Relaxed crystal structures

K2WO3S (C2/m), relaxed in HSE06:
{"group": "C2/m", "cell": {"a": 13.057, "b": 6.236, "c": 7.789, "beta": 110.01}, "sites": [["K", "4i", 0.0099, 0, 0.2994], ["K", "4i", 0.33, 0, 0.7721], ["W", "4i", 0.3485, 0, 0.2882], ["O", "4i", 0.4461, 0, 0.1794], ["O", "8j", 0.1343, 0.269, 0.5747], ["S", "4i", 0.1786, 0, 0.0835]]}

Li2WO4 (C2/c), relaxed in HSE06:
{"group": "C2/c", "cell": {"a": 9.803, "b": 5.916, "c": 5.003, "beta": 88.57}, "sites": [["W", "4e", 0, 0.1706, 0.25], ["Li", "8f", 0.1943, 0.651, 0.2391], ["O", "8f", 0.105, 0.899, 0.4364], ["O", "8f", 0.1269, 0.3555, 0.3733]]}

Cs2WO4 (Pnma), relaxed in HSE06:
{"group": "Pnma", "cell": {"a": 8.642, "b": 6.775, "c": 11.718}, "sites": [["Cs", "4c", 0.6775, 0.25, 0.4268], ["Cs", "4c", 1.0096, 0.25, 0.7109], ["W", "4c", 0.216, 0.25, 0.4141], ["O", "4c", 0.0141, 0.25, 0.4384], ["O", "4c", 0.3151, 0.25, 0.5472], ["O", "8d", 0.2684, 0.0356, 0.3359]]}

Li6Ba10W5O28 (I-4), relaxed in HSE06:
{"group": "I-4", "cell": {"a": 13.238, "c": 8.092}, "sites": [["W", "2a", 0, 0, 0], ["W", "8g", 0.2073, 0.4098, 0.0051], ["Li", "8g", 0.327, 0.0766, -0.0104], ["Li", "4e", 0, 0, 0.3721], ["Ba", "8g", 0.2287, 0.8879, 0.2602], ["Ba", "8g", 0.1147, 0.225, 0.2614], ["Ba", "2c", 0, 0.5, 0.25], ["Ba", "2d", 0, 0.5, 0.75], ["O", "8g", 0.1005, 0.0316, 0.1327], ["O", "8g", 0.3443, 0.4586, 0.0122], ["O", "8g", 0.0687, 0.3594, 1.0086], ["O", "8g", 0.1511, 0.5451, 0.0036], ["O", "8g", 0.2471, 0.2707, 0.0018], ["O", "8g", 0.209, 0.4106, 0.2439], ["O", "8g", 0.2044, 0.4117, 0.77]]}

Na6Ba10W5O28 (I-4), relaxed in HSE06:
{"group": "I-4", "cell": {"a": 13.274, "c": 8.476}, "sites": [["W", "2a", 0, 0, 0], ["W", "8g", 0.206, 0.4035, 0.0047], ["Na", "8g", 0.2966, 0.09, 0.0016], ["Na", "4e", 0, 0, 0.3681], ["Ba", "8g", 0.2295, 0.8916, 0.2708], ["Ba", "8g", 0.1148, 0.2265, 0.2696], ["Ba", "2c", 0, 0.5, 0.25], ["Ba", "2d", 0, 0.5, 0.75], ["O", "8g", 0.1014, 0.0339, 0.1236], ["O", "8g", 0.3423, 0.4513, -0.0111], ["O", "8g", 0.0721, 0.3514, 1.0207], ["O", "8g", 0.1516, 0.5378, 0.0093], ["O", "8g", 0.2493, 0.2635, -0.0013], ["O", "8g", 0.2219, 0.4047, 0.2297], ["O", "8g", 0.1962, 0.4064, 0.7776]]}

Li2WO4 (C2/c), relaxed in HSE06:
{"group": "C2/c", "cell": {"a": 10.199, "b": 5.955, "c": 4.945, "beta": 109.51}, "sites": [["W", "4e", 0, 0.1774, 0.25], ["Li", "8f", 0.2457, 0.6117, 0.7096], ["O", "8f", 0.1126, 0.9027, 0.525], ["O", "8f", 0.125, 0.36, 0.4741]]}

Li2WO4 (P2/c), relaxed in HSE06:
{"group": "P2/c", "cell": {"a": 5.484, "b": 5.753, "c": 5.23, "beta": 115.54}, "sites": [["W", "2e", 0, 0.1579, 0.25], ["Li", "2e", 0, 0.6328, 0.25], ["Li", "2f", 0.5, 0.3665, 0.25], ["O", "4g", 0.1925, 0.8814, 0.5203], ["O", "4g", 0.2409, 0.3668, 0.4682]]}

Li2WO4 (P2/c), relaxed in HSE06:
{"group": "P2/c", "cell": {"a": 4.914, "b": 6.384, "c": 4.858, "beta": 105.34}, "sites": [["W", "2e", 0, 0.1678, 0.25], ["Li", "2f", 0.5, 0.8815, 0.25], ["Li", "2f", 0.5, 0.4688, 0.25], ["O", "4g", 0.2207, 0.9133, 0.5046], ["O", "4g", 0.2579, 0.3402, 0.4623]]}

NaAgWO4 (P4122), relaxed in HSE06:
{"group": "P4_122", "cell": {"a": 6.575, "c": 9.298}, "sites": [["Na", "4a", 0, 0.2525, 0], ["Ag", "4b", 0.5, 0.2556, 0], ["W", "4c", 0.244, 0.244, 0.375], ["O", "8d", 0.0268, 0.2423, 0.2614], ["O", "8d", 0.4684, 0.2414, 0.2682]]}
